Relaxed surfaces of PIr2 (Fm-3m)

Miller indices refer to the conventional cell with roughly a = 5.5 Å. A slab's termination, or an adsorbate's site, needn't be the most stable one. Unless it was free, the lattice is the bulk crystal's, which may come from another functional.

A (100) slab (24 Ir and 12 P atoms), relaxed in PBEsol:
36
Lattice="5.5326 0 0 0 5.5326 0 0 0 30.9179" pbc="T T F"
P 0 0 7.49
Ir 1.421 1.421 8.582
Ir 4.111 1.421 8.582
Ir 1.421 4.111 8.582
Ir 4.111 4.111 8.582
P 2.766 0 9.92
P 0 2.766 9.92
Ir 1.379 1.379 11.327
Ir 4.154 1.379 11.327
Ir 1.379 4.154 11.327
Ir 4.154 4.154 11.327
P 0 0 12.7
P 2.766 2.766 12.694
Ir 1.384 1.384 14.078
Ir 4.149 1.384 14.078
Ir 1.384 4.149 14.078
Ir 4.149 4.149 14.078
P 2.766 0 15.459
P 0 2.766 15.459
Ir 1.383 1.383 16.84
Ir 4.15 1.383 16.84
Ir 1.383 4.15 16.84
Ir 4.15 4.15 16.84
P 0 0 18.224
P 2.766 2.766 18.218
Ir 1.388 1.388 19.591
Ir 4.145 1.388 19.591
Ir 1.388 4.145 19.591
Ir 4.145 4.145 19.591
P 2.766 0 20.998
P 0 2.766 20.998
Ir 1.345 1.345 22.336
Ir 4.188 1.345 22.336
Ir 1.345 4.188 22.336
Ir 4.188 4.188 22.336
P 2.766 2.766 23.428

A (100) slab (24 Ir and 12 P atoms), relaxed in PBEsol with the first 12 atoms held:
36
Lattice="5.5326 0 0 0 5.5326 0 0 0 29.5347" pbc="T T F"
Ir 1.383 1.383 12.693
Ir 4.149 1.383 12.693
Ir 1.383 4.149 12.693
Ir 4.149 4.149 12.693
P 2.766 0 14.076
P 0 2.766 14.076
Ir 1.383 1.383 15.459
Ir 4.149 1.383 15.459
Ir 1.383 4.149 15.459
Ir 4.149 4.149 15.459
P 0 0 16.842
P 2.766 2.766 16.842
Ir 1.01 1.01 7.272
Ir 3.776 1.756 7.272
Ir 1.756 3.776 7.272
Ir 4.523 4.523 7.272
P 2.766 0 8.53
P 0 2.766 8.53
Ir 1.37 1.37 9.943
Ir 4.137 1.396 9.943
Ir 1.396 4.137 9.943
Ir 4.162 4.162 9.943
P 0 0 11.323
P 2.766 2.766 11.323
Ir 1.383 1.383 18.227
Ir 4.149 1.384 18.227
Ir 1.384 4.149 18.227
Ir 4.15 4.15 18.227
P 2.766 0 19.607
P 0 2.766 19.607
Ir 1.383 1.383 21.022
Ir 4.149 1.383 21.022
Ir 1.383 4.149 21.022
Ir 4.149 4.149 21.022
P 0 0 22.248
P 2.766 2.766 22.248

A (210) slab (40 Ir and 20 P atoms), relaxed in PBEsol:
60
Lattice="6.7761 0 0 -2.2587 10.1012 0 0 0 26.6913" pbc="T T F"
Ir 5.328 0.648 7.827
P 3.234 1.584 7.819
Ir 0.811 5.698 7.827
P -1.284 6.635 7.819
Ir 1.058 1.026 8.433
Ir 2.199 3.578 8.432
Ir 3.317 6.077 8.433
Ir 4.458 8.629 8.432
P 0.013 3.025 9.062
P 2.272 8.075 9.062
Ir 4.541 2.518 9.595
Ir -1.106 5.039 9.595
Ir 0.024 7.568 9.595
Ir 1.152 10.09 9.595
P 3.398 4.541 10.238
P -1.119 9.592 10.238
Ir -0.017 1.524 10.904
Ir 1.113 4.048 10.904
Ir 2.242 6.574 10.904
Ir 3.372 9.098 10.904
P 4.501 1.018 11.504
P -0.017 6.068 11.504
Ir 2.252 0.505 12.097
Ir 3.383 3.034 12.097
Ir 4.51 5.556 12.097
Ir -1.134 8.085 12.097
P 1.129 2.525 12.737
P 3.388 7.576 12.737
Ir 5.647 2.021 13.346
Ir 0 4.545 13.345
Ir 1.129 7.071 13.346
Ir 2.259 9.596 13.345
P 4.518 4.04 13.954
P 0 9.091 13.954
Ir 1.136 1.01 14.595
Ir 2.264 3.531 14.594
Ir 3.395 6.06 14.595
Ir 4.522 8.582 14.594
P 5.663 0.497 15.187
P 1.146 5.548 15.187
Ir 4.534 2.518 15.787
Ir -1.112 5.042 15.787
Ir 0.016 7.569 15.787
Ir 1.146 10.093 15.787
P 2.248 2.025 16.454
P 4.507 7.075 16.454
Ir -0.023 1.526 17.096
Ir 1.106 4.048 17.097
Ir 2.236 6.577 17.096
Ir 3.364 9.099 17.097
P 5.634 3.541 17.629
P 1.116 8.591 17.629
Ir 2.33 0.489 18.258
Ir 3.448 2.988 18.259
Ir 4.589 5.539 18.258
Ir -1.07 8.038 18.259
Ir 4.836 0.868 18.864
P 2.413 4.982 18.872
Ir 0.318 5.918 18.864
P -2.104 10.032 18.872

A (110) slab (16 Ir and 8 P atoms), relaxed in PBEsol:
24
Lattice="3.9122 0 0 0 5.5326 0 0 0 28.0126" pbc="T T F"
P 0 0 7.177
Ir 1.956 1.388 7.224
Ir 1.956 4.145 7.224
Ir 0 1.375 9.124
P 1.956 2.766 9.122
Ir 0 4.157 9.124
P 0 0 11.078
Ir 1.956 1.387 11.062
Ir 1.956 4.146 11.062
Ir 0 1.383 13.024
P 1.956 2.766 13.031
Ir 0 4.149 13.024
P 0 0 14.982
Ir 1.956 1.383 14.989
Ir 1.956 4.15 14.989
P 1.956 2.766 16.935
Ir 0 1.38 16.95
Ir 0 4.153 16.95
P 0 0 18.89
Ir 1.956 1.391 18.889
Ir 1.956 4.142 18.889
Ir 0 1.378 20.789
P 1.956 2.766 20.836
Ir 0 4.154 20.789

A (111) slab (10 Ir and 5 P atoms), relaxed in PBEsol:
15
Lattice="3.9122 0 0 -1.9561 3.388 0 0 0 28.6942" pbc="T T F"
Ir 1.956 1.129 7.26
P 0 0 7.956
Ir 0 2.259 8.776
Ir 0 0 10.334
P 0 2.259 11.161
Ir 1.956 1.129 11.937
Ir 0 2.259 13.544
P 1.956 1.129 14.347
Ir 0 0 15.15
Ir 1.956 1.129 16.757
P 0 0 17.534
Ir 0 2.259 18.36
Ir 0 0 19.918
P 0 2.259 20.739
Ir 1.956 1.129 21.434
